Relaxed structures: Fm-3m Ag(111) on Pnma SrCO3(001)

4 cells of Ag(111) on 1 of SrCO3(001), with [1-21] along [010]; the film is strained by +2.4% and +2.1% in the plane and −1.6% along its normal. The learned potential PET-MAD placed the film on the substrate, for up to three pairs of terminations. DFT then relaxed up to 6 Å on each side of the interface, with the rest of the substrate held and the rest of the film rigid, and the same atoms of each slab alone.

The interface (Ag20C10O30Sr10), relaxed in r2SCAN+rVV10:
70
Lattice="5.1074 0 0 0 5.9142 0 0 0 44.8" pbc="T T F"
O 3.828 0.753 6.713
Sr 1.277 1.605 6.953
O 2.707 3.472 7.562
O 4.954 3.467 7.565
C 3.83 0.563 7.97
C 3.829 3.491 8.182
O 2.721 0.512 8.639
O 4.94 0.505 8.636
O 3.829 3.569 9.478
Sr 1.277 4.474 9.52
Sr 3.832 1.447 10.909
O 1.277 2.358 10.948
O 0.158 5.388 11.728
O 2.395 5.388 11.728
C 1.277 2.432 12.23
C 1.277 5.389 12.378
O 0.158 2.431 12.88
O 2.395 2.431 12.88
Sr 3.831 4.395 13.702
O 1.277 5.327 13.667
O 3.831 0.587 15.144
Sr 1.277 1.519 15.109
O 2.712 3.483 15.931
O 4.949 3.483 15.931
C 3.831 0.525 16.433
C 3.831 3.482 16.582
O 2.712 0.526 17.083
O 4.949 0.526 17.083
O 3.831 3.544 17.871
Sr 1.277 4.476 17.906
Sr 3.831 1.438 19.312
O 1.277 2.37 19.348
O 0.158 5.388 20.135
O 2.395 5.388 20.135
C 1.277 2.432 20.637
C 1.277 5.389 20.785
O 0.158 2.431 21.287
O 2.395 2.431 21.287
Sr 3.831 4.405 22.108
O 1.277 5.319 22.067
O 3.831 0.601 23.547
Sr 1.277 1.51 23.501
O 2.72 3.462 24.332
O 4.942 3.462 24.332
C 3.831 0.544 24.847
C 3.831 3.502 24.994
O 2.707 0.53 25.465
O 4.954 0.531 25.465
Sr 1.277 4.555 26.052
O 3.83 3.67 26.26
Ag 3.832 3.321 28.84
Ag 3.834 0.363 28.856
Ag 1.268 1.834 28.915
Ag 1.277 4.808 29.11
Ag 2.989 1.845 31.183
Ag 0.415 3.288 31.242
Ag 3.043 4.797 31.232
Ag 0.418 0.393 31.254
Ag 2.138 0.363 33.53
Ag 4.692 1.841 33.53
Ag 2.138 3.32 33.53
Ag 4.692 4.798 33.53
Ag 3.842 0.357 35.846
Ag 1.288 1.836 35.846
Ag 3.842 3.314 35.846
Ag 1.288 4.793 35.846
Ag 0.437 0.361 38.162
Ag 2.991 1.84 38.162
Ag 0.437 3.318 38.162
Ag 2.991 4.797 38.162

The strained slab of Fm-3m Ag(111) alone (Ag20), relaxed in r2SCAN+rVV10:
20
Lattice="5.1074 0 0 0 5.9142 0 0 0 22.4" pbc="T T F"
Ag 3.84 0.353 6.579
Ag 1.285 1.83 6.578
Ag 3.839 3.308 6.579
Ag 1.286 4.788 6.578
Ag 0.44 0.351 8.889
Ag 2.993 1.829 8.889
Ag 0.441 3.308 8.889
Ag 2.995 4.786 8.889
Ag 2.147 0.351 11.191
Ag 4.7 1.829 11.191
Ag 2.147 3.308 11.191
Ag 4.7 4.786 11.191
Ag 3.85 0.345 13.506
Ag 1.296 1.824 13.506
Ag 3.85 3.302 13.506
Ag 1.296 4.781 13.506
Ag 0.445 0.349 15.822
Ag 2.999 1.828 15.822
Ag 0.445 3.306 15.822
Ag 2.999 4.785 15.822
